Relaxed surfaces of CdIn2GeN4 (I-42m)

Miller indices refer to the conventional cell with roughly a = 5.0 Å, c = 9.4 Å. A slab's termination, or an adsorbate's site, needn't be the most stable one. Unless it was free, the lattice is the bulk crystal's, which may come from another functional.

A (102) slab (5 Cd, 5 Ge, 10 In and 20 N atoms), relaxed in RPBE:
40
Lattice="5.0556 0 0 0 13.8627 0 0 0 21.6267" pbc="T T F"
N 3.89 6.886 7.085
N 3.545 10.463 7.214
Cd 2.773 5.042 7.316
N 3.97 3.189 7.405
In 2.717 8.547 7.505
N 3.581 13.516 7.459
In 2.679 1.565 7.596
Ge 2.704 11.945 7.761
N 1.047 1.664 9.005
Ge 5.001 3.244 8.978
N 1.054 4.794 8.985
In 4.989 6.697 8.968
N 1.352 11.962 9.042
Cd 5.021 10.143 9.082
In 5.039 13.643 9.125
N 1.355 8.355 9.236
N 3.935 3.227 10.604
In 2.478 4.885 10.641
N 3.569 6.774 10.736
Cd 2.514 1.4 10.813
Ge 2.458 8.332 10.813
N 3.569 9.889 10.891
In 2.478 11.779 10.985
N 3.935 13.436 11.023
N 1.355 8.308 12.391
In 5.039 3.02 12.502
Cd 5.021 6.52 12.544
N 1.047 1.136 12.621
N 1.352 4.701 12.584
N 1.054 11.869 12.642
Ge 5.001 13.419 12.649
In 4.989 9.966 12.659
Ge 2.704 4.718 13.866
In 2.679 1.235 14.031
In 2.717 8.116 14.122
N 3.581 3.147 14.167
N 3.97 13.474 14.222
Cd 2.773 11.621 14.311
N 3.545 6.2 14.413
N 3.89 9.777 14.541

A (102) slab with H added as an adsorbate (5 Cd, 5 Ge, 1 H, 10 In and 20 N atoms), relaxed in RPBE with the first 24 atoms held:
41
Lattice="5.0556 0 0 0 13.8627 0 0 0 21.6267" pbc="T T F"
N 3.89 6.886 5.835
N 3.545 10.463 5.964
Cd 2.773 5.042 6.066
N 3.97 3.189 6.155
N 3.581 13.516 6.209
In 2.679 1.565 6.346
In 2.717 8.547 6.255
Ge 2.704 11.945 6.511
Ge 5.001 3.244 7.728
N 1.054 4.794 7.735
In 4.989 6.697 7.718
N 1.047 1.664 7.755
Cd 5.021 10.143 7.832
N 1.352 11.962 7.792
In 5.039 13.643 7.875
N 1.355 8.355 7.986
N 3.935 3.227 9.354
In 2.478 4.885 9.391
N 3.569 6.774 9.486
Cd 2.514 1.4 9.563
Ge 2.458 8.332 9.563
N 3.569 9.889 9.641
In 2.478 11.779 9.735
N 3.935 13.436 9.773
N 1.336 8.315 11.146
In 5.047 3.017 11.248
Cd 4.995 6.488 11.284
In 4.985 9.964 11.327
N 1.057 1.127 11.385
N 1.37 4.705 11.359
N 1.027 11.855 11.398
Ge 4.988 13.435 11.4
Ge 2.718 4.695 12.643
In 2.664 1.248 12.835
N 3.613 3.14 12.945
In 2.557 7.989 12.903
Cd 2.638 11.751 13.036
N 3.986 13.476 13.001
N 3.57 6.187 13.213
N 3.704 9.781 13.169
H 4.306 9.739 14.003

A (102) slab with O added as an adsorbate (5 Cd, 5 Ge, 10 In, 20 N and 1 O atoms), relaxed in r2SCAN with the first 23 atoms held:
41
Lattice="4.9699 0 0 0 13.5925 0 0 0 21.4877" pbc="T T F"
N 3.83 6.726 5.853
N 3.49 10.237 5.99
Cd 2.689 4.938 6.092
N 3.899 3.13 6.167
In 2.665 8.355 6.243
N 3.507 13.249 6.225
In 2.626 1.538 6.33
Ge 2.658 11.699 6.491
N 1.032 1.619 7.726
Ge 4.919 3.163 7.698
N 1.037 4.679 7.718
In 4.91 6.547 7.694
N 1.333 11.709 7.749
Cd 4.94 9.921 7.789
In 4.958 13.361 7.836
N 1.343 8.169 7.952
N 3.873 3.135 9.29
In 2.441 4.761 9.338
N 3.516 6.615 9.423
Cd 2.471 1.345 9.494
Ge 2.427 8.141 9.494
N 3.516 9.667 9.565
In 2.441 11.521 9.65
N 3.895 13.128 9.712
N 1.361 8.119 11.017
In 0 9.734 11.138
In 4.954 2.934 11.156
N 1.286 4.614 11.232
N 1.032 1.068 11.279
Cd 4.837 6.414 11.286
N 1.089 11.585 11.311
Ge 4.946 13.101 11.307
Ge 2.599 4.614 12.51
In 2.645 1.145 12.663
N 3.472 3.058 12.737
N 3.899 13.114 12.826
N 3.334 6.121 13.04
In 2.267 7.954 12.977
N 4.029 9.281 13.014
Cd 2.805 11.242 12.966
O 0.215 9.1 13.794

A (102) slab with O added as an adsorbate (5 Cd, 5 Ge, 10 In, 20 N and 1 O atoms), relaxed in r2SCAN with the first 23 atoms held:
41
Lattice="4.9699 0 0 0 13.5925 0 0 0 21.4877" pbc="T T F"
N 3.83 6.726 5.853
N 3.49 10.237 5.99
Cd 2.689 4.938 6.092
N 3.899 3.13 6.167
In 2.665 8.355 6.243
N 3.507 13.249 6.225
In 2.626 1.538 6.33
Ge 2.658 11.699 6.491
N 1.032 1.619 7.726
Ge 4.919 3.163 7.698
N 1.037 4.679 7.718
In 4.91 6.547 7.694
N 1.333 11.709 7.749
Cd 4.94 9.921 7.789
In 4.958 13.361 7.836
N 1.343 8.169 7.952
N 3.873 3.135 9.29
In 2.441 4.761 9.338
N 3.516 6.615 9.423
Cd 2.471 1.345 9.494
Ge 2.427 8.141 9.494
N 3.516 9.667 9.565
In 2.441 11.521 9.65
N 3.868 13.146 9.695
Cd 0.093 6.382 10.975
N 1.388 8.133 11.049
In 4.897 2.947 11.191
N 1.338 4.566 11.212
N 1 1.086 11.273
In 4.885 9.704 11.302
N 1.022 11.583 11.272
Ge 4.911 13.114 11.291
Ge 2.474 4.546 12.649
In 2.599 1.14 12.676
O 3.753 5.9 12.718
N 3.443 3.038 12.816
N 3.865 13.126 12.807
In 2.506 7.896 12.906
Cd 2.704 11.293 12.897
N 3.806 9.459 13.133
N 2.501 5.973 13.835

A (102) slab with O added as an adsorbate (5 Cd, 5 Ge, 10 In, 20 N and 1 O atoms, net moment 0.3 μB), relaxed in r2SCAN with the first 23 atoms held:
41
Lattice="4.9699 0 0 0 13.5925 0 0 0 21.4877" pbc="T T F"
N 3.83 6.726 5.853
N 3.49 10.237 5.99
Cd 2.689 4.938 6.092
N 3.899 3.13 6.167
In 2.665 8.355 6.243
N 3.507 13.249 6.225
In 2.626 1.538 6.33
Ge 2.658 11.699 6.491
N 1.032 1.619 7.726
Ge 4.919 3.163 7.698
N 1.037 4.679 7.718
In 4.91 6.547 7.694
N 1.333 11.709 7.749
Cd 4.94 9.921 7.789
In 4.958 13.361 7.836
N 1.343 8.169 7.952
N 3.873 3.135 9.29
In 2.441 4.761 9.338
N 3.516 6.615 9.423
Cd 2.471 1.345 9.494
Ge 2.427 8.141 9.494
N 3.516 9.667 9.565
In 2.441 11.521 9.65
N 3.869 13.142 9.699
N 1.358 8.123 11.035
In 4.957 2.905 11.143
N 1.314 4.568 11.242
In 4.913 9.733 11.237
N 1.022 1.042 11.279
Cd 4.886 6.369 11.251
N 1.034 11.591 11.252
Ge 4.908 13.1 11.278
Ge 2.62 4.51 12.521
In 2.623 1.102 12.671
N 3.5 2.97 12.745
In 2.496 7.766 12.805
N 3.896 13.073 12.824
Cd 2.495 11.443 12.973
N 3.45 5.955 13.071
N 4.206 9.066 13.107
O 2.989 9.563 13.851

A (102) slab with O added as an adsorbate (5 Cd, 5 Ge, 10 In, 20 N and 1 O atoms, net moment 2 μB), relaxed in r2SCAN with the first 23 atoms held:
41
Lattice="4.9699 0 0 0 13.5925 0 0 0 21.4877" pbc="T T F"
N 3.83 6.726 5.853
N 3.49 10.237 5.99
Cd 2.689 4.938 6.092
N 3.899 3.13 6.167
In 2.665 8.355 6.243
N 3.507 13.249 6.225
In 2.626 1.538 6.33
Ge 2.658 11.699 6.491
N 1.032 1.619 7.726
Ge 4.919 3.163 7.698
N 1.037 4.679 7.718
In 4.91 6.547 7.694
N 1.333 11.709 7.749
Cd 4.94 9.921 7.789
In 4.958 13.361 7.836
N 1.343 8.169 7.952
N 3.873 3.135 9.29
In 2.441 4.761 9.338
N 3.516 6.615 9.423
Cd 2.471 1.345 9.494
Ge 2.427 8.141 9.494
N 3.516 9.667 9.565
In 2.441 11.521 9.65
N 3.867 13.131 9.696
In 0.219 2.902 10.987
N 1.295 8.064 11.036
N 1.107 1.001 11.246
N 1.387 4.638 11.201
In 4.914 9.712 11.231
Cd 4.804 6.207 11.28
N 0.963 11.598 11.286
Ge 4.869 13.191 11.317
N 3.544 3.036 12.162
In 2.525 7.652 12.75
Ge 2.416 4.363 12.752
In 2.47 1.36 12.911
N 3.451 9.532 12.851
Cd 2.614 11.548 12.852
N 3.828 13.304 12.861
N 3.385 5.868 13.16
O 1.587 3.153 13.793

A (102) slab (5 Cd, 5 Ge, 10 In and 20 N atoms), relaxed in r2SCAN with the first 23 atoms held:
40
Lattice="4.9699 0 0 0 13.5925 0 0 0 21.4877" pbc="T T F"
N 3.83 6.726 5.853
N 3.49 10.237 5.99
Cd 2.689 4.938 6.092
N 3.899 3.13 6.167
In 2.665 8.355 6.243
N 3.507 13.249 6.225
In 2.626 1.538 6.33
Ge 2.658 11.699 6.491
N 1.032 1.619 7.726
Ge 4.919 3.163 7.698
N 1.037 4.679 7.718
In 4.91 6.547 7.694
N 1.333 11.709 7.749
Cd 4.94 9.921 7.789
In 4.958 13.361 7.836
N 1.343 8.169 7.952
N 3.873 3.135 9.29
In 2.441 4.761 9.338
N 3.516 6.615 9.423
Cd 2.471 1.345 9.494
Ge 2.427 8.141 9.494
N 3.516 9.667 9.565
In 2.441 11.521 9.65
N 3.873 13.148 9.697
N 1.343 8.112 11.036
In 4.957 2.921 11.152
N 1.333 4.571 11.238
Cd 4.941 6.359 11.198
N 1.031 1.07 11.262
In 4.91 9.735 11.293
N 1.036 11.603 11.268
Ge 4.918 13.119 11.289
Ge 2.658 4.583 12.497
In 2.625 1.153 12.659
In 2.665 7.929 12.745
N 3.507 3.033 12.763
N 3.897 13.153 12.82
Cd 2.689 11.344 12.896
N 3.489 6.046 12.994
N 3.833 9.556 13.137

A (102) slab with S added as an adsorbate (5 Cd, 5 Ge, 10 In, 20 N and 1 S atoms), relaxed in r2SCAN with the first 23 atoms held:
41
Lattice="4.9699 0 0 0 13.5925 0 0 0 21.4877" pbc="T T F"
N 3.83 6.726 5.853
N 3.49 10.237 5.99
Cd 2.689 4.938 6.092
N 3.899 3.13 6.167
In 2.665 8.355 6.243
N 3.507 13.249 6.225
In 2.626 1.538 6.33
Ge 2.658 11.699 6.491
N 1.032 1.619 7.726
Ge 4.919 3.163 7.698
N 1.037 4.679 7.718
In 4.91 6.547 7.694
N 1.333 11.709 7.749
Cd 4.94 9.921 7.789
In 4.958 13.361 7.836
N 1.343 8.169 7.952
N 3.873 3.135 9.29
In 2.441 4.761 9.338
N 3.516 6.615 9.423
Cd 2.471 1.345 9.494
Ge 2.427 8.141 9.494
N 3.516 9.667 9.565
In 2.441 11.521 9.65
N 3.866 13.143 9.692
N 1.403 8.127 11.04
In 4.956 9.72 11.147
In 4.959 2.928 11.158
N 1.309 4.6 11.238
Cd 4.9 6.417 11.249
N 1.036 11.586 11.239
N 0.993 1.047 11.295
Ge 4.892 13.078 11.297
Ge 2.634 4.611 12.503
In 2.634 1.123 12.651
N 3.473 3.037 12.741
N 3.804 13.025 12.793
N 3.424 6.105 13
In 2.429 7.961 12.981
N 4.07 9.458 13.083
Cd 2.507 11.249 13.064
S 0.531 9.415 14.11

A (102) slab (5 Cd, 5 Ge, 10 In and 20 N atoms), relaxed in HSE06+D4 with the first 23 atoms held:
40
Lattice="4.9699 0 0 0 13.5925 0 0 0 21.4877" pbc="T T F"
N 3.83 6.726 5.853
N 3.49 10.237 5.99
Cd 2.689 4.938 6.092
N 3.899 3.13 6.167
In 2.665 8.355 6.243
N 3.507 13.249 6.225
In 2.626 1.538 6.33
Ge 2.658 11.699 6.491
N 1.032 1.619 7.726
Ge 4.919 3.163 7.698
N 1.037 4.679 7.718
In 4.91 6.547 7.694
N 1.333 11.709 7.749
Cd 4.94 9.921 7.789
In 4.958 13.361 7.836
N 1.343 8.169 7.952
N 3.873 3.135 9.29
In 2.441 4.761 9.338
N 3.516 6.615 9.423
Cd 2.471 1.345 9.494
Ge 2.427 8.141 9.494
N 3.516 9.667 9.565
In 2.441 11.521 9.65
N 3.865 13.146 9.674
N 1.338 8.111 11.019
In 4.964 2.917 11.121
N 1.022 1.071 11.236
N 1.326 4.564 11.212
Cd 4.955 6.356 11.157
N 1.028 11.602 11.237
In 4.919 9.735 11.262
Ge 4.917 13.117 11.251
Ge 2.661 4.579 12.444
In 2.626 1.152 12.601
N 3.491 3.026 12.698
In 2.678 7.921 12.691
N 3.875 13.153 12.758
N 3.479 6.043 12.933
Cd 2.691 11.342 12.853
N 3.815 9.553 13.071

A (102) slab with O added as an adsorbate (5 Cd, 5 Ge, 10 In, 20 N and 1 O atoms), relaxed in HSE06+D4 with the first 23 atoms held:
41
Lattice="4.9699 0 0 0 13.5925 0 0 0 21.4877" pbc="T T F"
N 3.83 6.726 5.853
N 3.49 10.237 5.99
Cd 2.689 4.938 6.092
N 3.899 3.13 6.167
In 2.665 8.355 6.243
N 3.507 13.249 6.225
In 2.626 1.538 6.33
Ge 2.658 11.699 6.491
N 1.032 1.619 7.726
Ge 4.919 3.163 7.698
N 1.037 4.679 7.718
In 4.91 6.547 7.694
N 1.333 11.709 7.749
Cd 4.94 9.921 7.789
In 4.958 13.361 7.836
N 1.343 8.169 7.952
N 3.873 3.135 9.29
In 2.441 4.761 9.338
N 3.516 6.615 9.423
Cd 2.471 1.345 9.494
Ge 2.427 8.141 9.494
N 3.516 9.667 9.565
In 2.441 11.521 9.65
N 3.885 13.129 9.687
N 1.353 8.112 10.99
In 4.958 2.933 11.126
In 0.014 9.727 11.111
N 1.275 4.606 11.204
N 1.021 1.07 11.251
Cd 4.842 6.416 11.258
N 1.076 11.585 11.272
Ge 4.942 13.1 11.268
Ge 2.595 4.613 12.459
In 2.643 1.144 12.604
N 3.451 3.052 12.666
N 3.878 13.118 12.766
In 2.284 7.962 12.917
N 4.011 9.29 12.946
Cd 2.84 11.237 12.938
N 3.309 6.117 12.987
O 0.218 9.102 13.718

A (102) slab with S added as an adsorbate (5 Cd, 5 Ge, 10 In, 20 N and 1 S atoms), relaxed in HSE06+D4 with the first 23 atoms held:
41
Lattice="4.9699 0 0 0 13.5925 0 0 0 21.4877" pbc="T T F"
N 3.83 6.726 5.853
N 3.49 10.237 5.99
Cd 2.689 4.938 6.092
N 3.899 3.13 6.167
In 2.665 8.355 6.243
N 3.507 13.249 6.225
In 2.626 1.538 6.33
Ge 2.658 11.699 6.491
N 1.032 1.619 7.726
Ge 4.919 3.163 7.698
N 1.037 4.679 7.718
In 4.91 6.547 7.694
N 1.333 11.709 7.749
Cd 4.94 9.921 7.789
In 4.958 13.361 7.836
N 1.343 8.169 7.952
N 3.873 3.135 9.29
In 2.441 4.761 9.338
N 3.516 6.615 9.423
Cd 2.471 1.345 9.494
Ge 2.427 8.141 9.494
N 3.516 9.667 9.565
In 2.441 11.521 9.65
N 3.859 13.141 9.668
N 1.39 8.123 11.016
In 4.963 2.924 11.128
In 4.965 9.718 11.113
N 1.3 4.591 11.211
Cd 4.905 6.41 11.216
N 1.024 11.583 11.206
N 0.986 1.047 11.268
Ge 4.89 13.077 11.259
Ge 2.634 4.608 12.451
In 2.633 1.124 12.597
N 3.456 3.032 12.674
N 3.78 13.027 12.729
N 3.401 6.105 12.942
In 2.432 7.961 12.922
N 4.065 9.446 13.025
Cd 2.52 11.24 12.999
S 0.525 9.407 14.036

A (001) slab with Cd4In6 beyond the crystal's formula (8 Cd, 4 Ge, 14 In and 16 N atoms), relaxed in r2SCAN:
42
Lattice="4.9699 0 0 0 9.9397 0 0 0 32.9227" pbc="T T F"
In 1.431 1.176 9.1
Cd 4.393 9.307 9.828
Cd 3.277 3.094 9.86
In 2.514 5.188 11.733
In 0.355 7.306 11.74
In 2.51 0.138 11.838
In 0.321 2.409 11.799
N 1.244 3.914 13.043
N 4.057 6.05 13.026
N 4.058 1.079 13.061
N 1.226 8.853 13.069
Cd 2.655 2.515 14.13
Ge 0.144 4.967 14.135
Cd 2.666 7.459 14.123
Ge 0.146 9.926 14.16
N 1.232 1.077 15.229
N 4.049 3.901 15.239
N 1.226 6.046 15.222
N 4.045 8.86 15.251
In 2.636 0.004 16.465
In 0.151 2.481 16.458
In 2.637 4.983 16.459
In 0.152 7.442 16.464
N 3.717 1.408 17.694
N 1.56 3.564 17.672
N 3.711 6.379 17.701
N 1.564 8.524 17.684
Ge 2.631 2.498 18.763
Cd 0.181 4.966 18.8
Ge 2.629 7.458 18.788
Cd 0.17 9.91 18.793
N 1.573 1.406 19.861
N 3.711 3.572 19.854
N 1.572 6.374 19.897
N 3.729 8.511 19.88
In 2.806 0.076 21.124
In 0.025 2.347 21.084
In 2.84 5.119 21.183
In 0.029 7.236 21.19
Cd 1.908 3.118 23.095
Cd 0.792 9.331 23.062
In 3.916 1.309 23.823

A (001) slab with In4 beyond the crystal's formula (6 Cd, 6 Ge, 16 In and 24 N atoms), relaxed in r2SCAN:
52
Lattice="4.9699 0 0 0 9.9397 0 0 0 28.287" pbc="T T F"
In 4.409 2.897 7.211
In 2.288 5.154 7.186
In 0.169 7.306 7.167
In 2.962 9.393 7.224
N 3.937 1.079 8.339
N 1.005 3.867 8.422
N 1.157 8.887 8.374
N 3.865 6.04 8.455
Cd 2.423 2.445 9.434
Ge 0.078 0.041 9.464
Ge 4.936 4.957 9.545
Cd 2.495 7.442 9.565
N 1.099 1.084 10.612
N 3.859 3.86 10.599
N 1.059 6.031 10.62
N 3.946 8.901 10.563
In 2.518 0.002 11.815
In 4.964 2.48 11.829
In 2.483 4.957 11.835
In 0.006 7.475 11.821
N 3.565 6.389 13.04
N 1.432 8.533 13.044
N 3.564 1.407 13.062
N 1.407 3.553 13.053
Ge 2.485 2.485 14.144
Cd 0.01 4.977 14.14
Ge 2.495 7.455 14.144
Cd 0.01 9.933 14.147
N 1.407 1.417 15.234
N 3.564 3.563 15.225
N 1.432 6.377 15.243
N 3.565 8.521 15.247
In 2.483 0.012 16.452
In 4.964 2.49 16.458
In 2.518 4.968 16.472
In 0.006 7.434 16.466
N 3.859 1.11 17.688
N 1.099 3.886 17.675
N 3.946 6.009 17.724
N 1.059 8.879 17.667
Ge 4.936 0.013 18.742
Cd 2.495 7.468 18.722
Ge 0.078 4.929 18.823
Cd 2.423 2.525 18.853
N 3.865 8.869 19.832
N 1.005 1.103 19.865
N 3.937 3.891 19.948
N 1.157 6.023 19.913
In 4.409 2.073 21.076
In 2.962 5.517 21.063
In 0.169 7.603 21.12
In 2.288 9.755 21.102

A (001) slab with Cd4In8 beyond the crystal's formula (8 Cd, 4 Ge, 16 In and 16 N atoms), relaxed in r2SCAN:
44
Lattice="4.9699 0 0 0 9.9397 0 0 0 32.9227" pbc="T T F"
In 1.207 0.966 9.201
In 3.987 8.964 9.202
Cd 3.306 2.813 9.752
Cd 1.879 7.129 9.751
In 2.596 4.975 11.667
In 0.312 2.249 11.815
In 4.876 7.689 11.822
In 2.592 9.935 11.832
N 1.546 3.584 13.01
N 3.643 6.359 13.022
N 3.702 1.414 13.084
N 1.486 8.519 13.095
Ge 2.625 2.517 14.136
Cd 0.115 4.973 14.085
Ge 2.564 7.423 14.153
Cd 0.105 9.936 14.201
N 1.536 1.442 15.221
N 3.688 3.587 15.225
N 1.506 6.351 15.25
N 3.646 8.499 15.248
In 2.588 0.014 16.45
In 0.116 2.499 16.451
In 2.601 4.956 16.472
In 0.103 7.441 16.473
N 3.991 1.103 17.673
N 1.204 3.868 17.698
N 4.021 6.012 17.701
N 1.161 8.896 17.675
Cd 2.59 7.459 18.721
Ge 0.079 0.032 18.77
Cd 2.599 2.481 18.838
Ge 0.14 4.938 18.787
N 1.217 6.04 19.839
N 3.971 8.876 19.828
N 1.158 1.095 19.9
N 4.031 3.87 19.913
In 2.797 5.206 21.107
In 0.107 7.46 21.09
In 2.391 9.705 21.1
In 0.111 2.48 21.256
Cd 4.364 0.326 23.171
Cd 0.821 4.642 23.171
In 3.692 6.489 23.721
In 1.502 8.431 23.721

A (001) slab with Ge2In2 beyond the crystal's formula (4 Cd, 6 Ge, 10 In and 16 N atoms, net moment 2 μB), relaxed in r2SCAN:
36
Lattice="4.9699 0 0 0 9.9397 0 0 0 28.287" pbc="T T F"
In 2.21 7.772 9.05
Ge 4.826 0.111 9.489
Cd 2.789 2.141 9.52
Ge 0.319 4.675 9.532
N 3.911 3.891 10.549
N 1.071 6.072 10.527
N 1.082 1.072 10.624
N 3.819 8.833 10.586
In 2.514 5.005 11.778
In 4.929 7.44 11.783
In 0.023 2.479 11.869
In 2.456 9.892 11.876
N 1.429 3.602 13.025
N 3.538 1.418 13.05
N 3.557 6.371 13.056
N 1.364 8.487 13.077
Cd 4.946 0 14.144
Ge 2.47 2.513 14.137
Cd 0.006 4.97 14.144
Ge 2.47 7.427 14.15
N 1.364 1.452 15.21
N 3.557 3.569 15.231
N 3.538 8.521 15.237
N 1.429 6.337 15.262
In 2.456 0.048 16.411
In 0.023 7.46 16.418
In 4.929 2.5 16.504
In 2.514 4.934 16.509
N 3.819 1.107 17.701
N 3.911 6.049 17.738
N 1.082 8.868 17.663
N 1.071 3.868 17.76
Ge 0.319 5.265 18.755
Cd 2.789 7.799 18.767
Ge 4.826 9.829 18.798
In 2.21 2.167 19.237

A (001) slab with Cd4In10 beyond the crystal's formula (8 Cd, 4 Ge, 18 In and 16 N atoms), relaxed in r2SCAN:
46
Lattice="4.9699 0 0 0 9.9397 0 0 0 32.9227" pbc="T T F"
Cd 1.961 7.961 8.63
In 3.877 3.401 9.112
In 1.592 1.461 9.318
In 4.377 9.326 9.311
Cd 0.87 5.42 9.675
In 0.152 7.604 11.727
In 2.686 0.104 11.796
In 0.282 2.498 11.839
In 2.908 4.823 11.752
N 3.82 6.383 13.001
N 1.674 8.525 13.006
N 3.843 1.408 13.105
N 1.704 3.571 13.1
Cd 0.278 4.994 14.109
Ge 2.743 7.449 14.113
Cd 0.279 9.931 14.143
Ge 2.765 2.487 14.187
N 3.851 3.57 15.248
N 1.678 6.391 15.223
N 3.819 8.521 15.216
N 1.685 1.399 15.256
In 2.758 4.977 16.45
In 0.273 2.478 16.473
In 0.272 7.469 16.453
In 2.757 9.926 16.47
N 4.163 1.064 17.7
N 1.366 3.885 17.674
N 4.17 6.056 17.667
N 1.334 8.873 17.706
Ge 0.28 4.968 18.736
Ge 0.258 0.006 18.81
Cd 2.763 2.46 18.814
Cd 2.764 7.464 18.78
N 4.188 3.884 19.823
N 1.359 6.047 19.818
N 1.335 1.072 19.922
N 4.159 8.869 19.917
In 2.766 4.956 21.084
In 0.201 7.351 21.127
In 0.423 2.632 21.171
In 2.637 9.791 21.196
Cd 3.355 2.035 23.248
In 4.077 5.994 23.605
In 1.892 8.068 23.612
In 1.392 4.053 23.811
Cd 4.445 9.434 24.293

A (001) slab with Cd2In10 beyond the crystal's formula (6 Cd, 4 Ge, 18 In and 16 N atoms), relaxed in r2SCAN:
44
Lattice="4.9699 0 0 0 9.9397 0 0 0 32.9227" pbc="T T F"
In 1.094 0.946 9.244
In 3.953 8.82 9.169
In 3.437 2.716 9.51
Cd 1.819 7.014 9.758
In 2.67 4.909 11.661
In 0.317 2.281 11.85
In 4.876 7.67 11.819
In 2.643 9.908 11.79
N 1.561 3.585 13.035
N 3.639 6.354 13.027
N 3.698 1.415 13.073
N 1.493 8.529 13.069
Ge 2.631 2.507 14.15
Cd 0.121 4.978 14.086
Ge 2.564 7.428 14.143
Cd 0.112 9.933 14.189
N 1.536 1.433 15.228
N 3.699 3.578 15.231
N 1.507 6.363 15.246
N 3.648 8.506 15.238
In 2.589 0.006 16.455
In 0.122 2.493 16.462
In 2.607 4.961 16.461
In 0.104 7.449 16.468
N 3.992 1.092 17.676
N 1.214 3.876 17.692
N 4.021 6.021 17.694
N 1.163 8.889 17.685
Cd 2.597 7.461 18.734
Ge 0.079 0.027 18.78
Cd 2.606 2.476 18.837
Ge 0.146 4.948 18.773
N 1.213 6.04 19.85
N 1.154 1.101 19.896
N 4.046 3.869 19.887
N 3.978 8.865 19.854
In 2.802 5.173 21.073
In 0.158 7.487 21.133
In 2.391 9.725 21.103
In 0.186 2.546 21.262
Cd 4.304 0.441 23.164
In 0.952 4.738 23.413
In 3.579 6.509 23.678
In 1.468 8.575 23.754

A (001) slab with Cd2In10 beyond the crystal's formula (6 Cd, 4 Ge, 18 In and 16 N atoms), relaxed in r2SCAN:
44
Lattice="4.9699 0 0 0 9.9397 0 0 0 32.9227" pbc="T T F"
In 1.021 0.963 9.219
In 4.026 8.725 9.168
In 3.303 2.715 9.653
Cd 1.792 7.051 9.732
In 2.622 4.962 11.659
In 0.332 2.282 11.844
In 4.895 7.663 11.841
In 2.647 9.905 11.771
N 1.569 3.591 13.034
N 3.65 6.349 13.035
N 3.709 1.41 13.065
N 1.512 8.532 13.074
Ge 2.643 2.507 14.142
Cd 0.129 4.975 14.097
Ge 2.578 7.43 14.148
Cd 0.124 9.937 14.187
N 1.549 1.436 15.224
N 3.708 3.575 15.231
N 1.521 6.364 15.249
N 3.666 8.505 15.24
In 2.602 0.007 16.449
In 0.134 2.493 16.461
In 2.619 4.961 16.462
In 0.117 7.447 16.473
N 4.006 1.091 17.674
N 1.223 3.88 17.692
N 4.034 6.019 17.699
N 1.181 8.89 17.683
Cd 2.609 7.458 18.736
Ge 0.093 0.024 18.774
Cd 2.614 2.48 18.826
Ge 0.158 4.947 18.781
N 3.997 8.863 19.849
N 1.166 1.106 19.888
N 4.054 3.864 19.889
N 1.224 6.045 19.858
In 2.817 5.172 21.078
In 2.41 9.732 21.082
In 0.162 7.489 21.152
In 0.137 2.492 21.264
Cd 4.277 0.403 23.191
In 0.818 4.74 23.269
In 3.506 6.492 23.703
In 1.541 8.669 23.755

A (001) slab with Cd2In12 beyond the crystal's formula (6 Cd, 4 Ge, 20 In and 16 N atoms), relaxed in r2SCAN:
46
Lattice="4.9699 0 0 0 9.9397 0 0 0 32.9227" pbc="T T F"
Cd 2.089 8.164 8.381
In 1.7 1.5 9.255
In 3.895 3.582 9.287
In 1.148 5.58 9.257
In 4.473 9.404 9.466
In 0.286 7.398 11.696
In 2.666 0.075 11.805
In 0.175 2.529 11.821
In 2.735 4.917 11.787
N 3.798 6.388 13.005
N 1.646 8.525 13.017
N 3.792 1.404 13.109
N 1.628 3.552 13.089
Cd 0.222 4.985 14.133
Ge 2.726 7.459 14.117
Cd 0.242 9.92 14.125
Ge 2.708 2.482 14.18
N 3.788 3.567 15.249
N 1.645 6.392 15.215
N 3.793 8.525 15.224
N 1.638 1.396 15.256
In 0.221 2.474 16.465
In 2.706 4.981 16.458
In 0.241 7.465 16.455
In 2.726 9.93 16.468
N 4.13 1.063 17.708
N 1.303 3.887 17.674
N 4.123 6.059 17.667
N 1.308 8.87 17.698
Ge 0.223 4.972 18.743
Cd 2.706 2.47 18.79
Cd 2.727 7.474 18.798
Ge 0.241 9.936 18.805
N 4.113 3.903 19.833
N 1.307 6.051 19.813
N 1.313 1.067 19.917
N 4.131 8.869 19.906
In 0.25 2.538 21.136
In 2.66 4.926 21.102
In 0.181 7.38 21.118
In 2.771 0.057 21.227
In 1.988 7.991 23.456
In 1.41 3.873 23.635
In 3.633 1.875 23.666
In 4.185 5.955 23.668
Cd 4.574 9.23 24.542

A (001) slab with Cd2In12 beyond the crystal's formula (6 Cd, 4 Ge, 20 In and 16 N atoms), relaxed in r2SCAN:
46
Lattice="4.9699 0 0 0 9.9397 0 0 0 32.9227" pbc="T T F"
Cd 2.13 8.08 8.404
In 1.691 1.478 9.334
In 3.833 3.592 9.281
In 1.082 5.563 9.284
In 4.499 9.356 9.408
In 0.28 7.406 11.699
In 2.708 0.048 11.799
In 0.167 2.548 11.818
In 2.731 4.923 11.789
N 3.8 6.387 13.01
N 1.653 8.526 13.016
N 3.798 1.405 13.107
N 1.629 3.554 13.092
Cd 0.223 4.986 14.136
Ge 2.729 7.459 14.12
Cd 0.251 9.923 14.121
Ge 2.709 2.481 14.178
N 3.788 3.566 15.249
N 1.648 6.393 15.217
N 3.798 8.526 15.223
N 1.641 1.395 15.256
In 0.224 2.474 16.464
In 2.708 4.981 16.458
In 0.244 7.466 16.456
In 2.729 9.929 16.467
N 4.133 1.062 17.706
N 1.303 3.889 17.673
N 4.125 6.06 17.666
N 1.313 8.868 17.7
Ge 0.224 4.974 18.745
Cd 2.708 2.469 18.786
Cd 2.735 7.472 18.801
Ge 0.244 9.936 18.802
N 4.114 3.901 19.83
N 1.313 6.049 19.816
N 1.315 1.067 19.913
N 4.138 8.869 19.907
In 0.246 2.532 21.134
In 2.652 4.906 21.105
In 0.223 7.407 21.124
In 2.765 0.049 21.224
In 2.014 8.038 23.514
In 3.567 1.891 23.638
In 1.348 3.863 23.642
In 4.176 5.976 23.589
Cd 4.615 9.314 24.518
